Relaxed structures from a DFT study of these cases:
- tetrakis(dimethylamido)hafnium adsorbed on a full inhibitor layer of (dimethylamino)trimethylsilane (bound by SiMe3(NMe2) → SiC3H9* + C2H6N*; 1.3 per nm²) on bare C54-TiSi2(001)
- the reaction Hf(NMe2)4 → C8H23HfN4* + H* (by C-H scission; Hf(NMe2)4 = tetrakis(dimethylamido)hafnium) at a full inhibitor layer of (dimethylamino)trimethylsilane (bound by SiMe3(NMe2) → SiC3H9* + C2H6N*; 1.3 per nm²) on bare C54-TiSi2(001)
- the reaction Si-[C3H9Si]* + Hf(NMe2)4 → Si-Hf(NMe2)3* + [C3H9Si]NMe2* (Hf(NMe2)4 = tetrakis(dimethylamido)hafnium) at a full inhibitor layer of (dimethylamino)trimethylsilane (bound by SiMe3(NMe2) → SiC3H9* + C2H6N*; 1.3 per nm²) on bare C54-TiSi2(001)
- tetrakis(dimethylamido)hafnium adsorbed on a full inhibitor layer of (dimethylamino)trimethylsilane (bound by SiMe3(NMe2) → SiC3H9* + C2H6N*; 1.3 per nm²), less one molecule per cell, on bare C54-TiSi2(001)
- the reaction Hf(NMe2)4 → Hf(NMe2)3* + NMe2* (Hf(NMe2)4 = tetrakis(dimethylamido)hafnium) at a full inhibitor layer of (dimethylamino)trimethylsilane (bound by SiMe3(NMe2) → SiC3H9* + C2H6N*; 1.3 per nm²), less one molecule per cell, on bare C54-TiSi2(001)

They can include metastable forms and reference structures, such as a clean host or a free molecule. Learned potentials proposed many of the starting structures, and made any amorphous part.

A slab (C13H39HfN5Si65Ti32), relaxed in r2SCAN+rVV10 with the first 48 atoms held:
155
Lattice="12.5473 0 0 -1.763 12.492 0 0 0 25" pbc="T T F"
Si 4.962 0.254 6
Ti 2.242 0.781 6
Si 12.07 1.307 6
Si 9.447 1.816 6
Ti 6.727 2.342 6
Si 4.008 2.869 6
Si 1.384 3.377 6
Ti 11.212 3.904 6
Si 8.493 4.43 6
Si 5.869 4.939 6
Ti 3.15 5.465 6
Si 0.43 5.992 6
Si 10.354 6.5 6
Ti 7.634 7.027 6
Si 4.915 7.553 6
Si 2.292 8.062 6
Ti -0.428 8.588 6
Si 9.4 9.115 6
Si 6.776 9.623 6
Ti 4.057 10.15 6
Si 1.338 10.676 6
Si -1.286 11.184 6
Ti 8.542 11.711 6
Si 5.822 12.238 6
Ti 0 0 8.127
Si 9.828 0.527 8.127
Si 7.204 1.035 8.127
Ti 4.485 1.562 8.127
Si 1.765 2.088 8.127
Si 11.689 2.596 8.127
Ti 8.97 3.123 8.127
Si 6.25 3.65 8.127
Si 3.627 4.158 8.127
Ti 0.907 4.684 8.127
Si 10.735 5.211 8.127
Si 8.112 5.719 8.127
Ti 5.392 6.246 8.127
Si 2.673 6.773 8.127
Si 0.049 7.281 8.127
Ti 9.877 7.808 8.127
Si 7.158 8.334 8.127
Si 4.534 8.842 8.127
Ti 1.815 9.369 8.127
Si -0.905 9.896 8.127
Si 9.019 10.404 8.127
Ti 6.299 10.931 8.127
Si 3.58 11.457 8.127
Si 0.956 11.965 8.127
Ti 6.264 0.005 10.227
Si 3.571 0.512 10.247
Si -0.012 3.619 10.24
Si 10.835 8.858 10.237
Si 7.2 12.017 10.229
Si 0.931 0.992 10.261
Si 8.006 2.102 10.276
Si 5.405 2.59 10.325
Ti 2.686 3.126 10.308
Si 9.881 4.164 10.263
Ti 7.18 4.695 10.289
Ti -0.878 6.228 10.26
Si 8.947 6.811 10.269
Si 6.315 7.338 10.289
Ti 3.615 7.796 10.293
Si 0.907 8.304 10.312
Si 5.376 9.901 10.302
Si 2.757 10.376 10.263
Ti 0.052 10.909 10.259
Si 9.863 11.441 10.254
Ti 10.755 1.577 10.359
Si 4.462 5.219 10.356
Si 1.87 5.699 10.351
Ti 8.11 9.359 10.369
Si 11.292 0.097 12.327
Si 3.175 1.683 12.312
Si -0.416 4.755 12.311
Ti 9.439 5.518 12.338
Si 6.726 6.148 12.347
Si 11.139 7.606 12.25
Si 7.508 10.857 12.258
Ti 8.466 0.776 12.436
Si 5.798 1.227 12.406
Ti 0.456 2.279 12.35
Si 7.758 3.35 12.351
Si 3.071 9.16 12.355
Si 0.476 9.591 12.407
Si 4.9 11.238 12.369
Ti 2.238 11.678 12.391
Si -0.445 12.23 12.394
Si 2.15 4.349 12.546
Si 4.099 6.563 12.509
Ti 10.355 10.142 12.464
Si 10.299 2.993 12.596
Ti 4.919 3.844 12.592
Ti 1.346 6.982 12.61
Ti 5.84 8.66 12.609
Si 8.714 8.072 12.678
N 9.362 9.12 14.21
H 7.714 10.436 14.517
H 9.248 0.091 14.623
H 10.915 7.746 14.628
N 5.84 8.727 14.588
N 4.669 3.727 14.717
Hf 3.26 5.508 14.738
N 1.306 6.62 14.718
H 7.966 1.347 14.764
Si 10.256 2.401 14.882
H 6.446 4.875 14.934
H 6.959 6.977 14.922
H 5.128 10.689 14.9
H 3.122 2.308 15.026
H 0.268 4.798 14.959
C 8.962 1.032 15.118
H 4.759 1.644 15.137
C 8.55 10.001 15.062
H 2.411 8.367 15.191
C 10.22 8.395 15.157
H 12.165 0.813 15.272
H -0.721 6.222 15.268
H 0.669 8.567 15.335
H 0.17 2.49 15.351
C 4.137 2.521 15.368
H 6.599 3.184 15.411
C 5.924 4.05 15.42
H 8.782 4.344 15.408
C 0.284 5.806 15.383
C 6.168 7.574 15.379
C 5.249 9.745 15.434
H 5.293 6.888 15.493
C 1.491 7.859 15.497
H 9.176 10.812 15.457
C 11.896 1.813 15.621
H 10.808 9.105 15.749
H 9.619 7.783 15.843
H 4.253 9.448 15.8
C 9.663 3.891 15.871
H 10.441 4.654 15.929
H 8.13 9.444 15.907
H 8.815 0.764 16.17
H 5.872 9.932 16.323
H 6.475 7.845 16.4
H 4.124 2.646 16.456
H 5.728 4.327 16.466
H 0.492 5.731 16.458
H 1.557 7.632 16.567
H 11.853 1.792 16.715
H 2.208 3.836 16.832
N 3.306 5.641 16.82
H 9.395 3.605 16.893
H 4.15 7.518 17.256
C 2.657 4.556 17.527
C 3.775 6.629 17.763
H 3.356 3.997 18.171
H 1.847 4.923 18.178
H 4.588 6.238 18.398
H 2.971 6.951 18.444
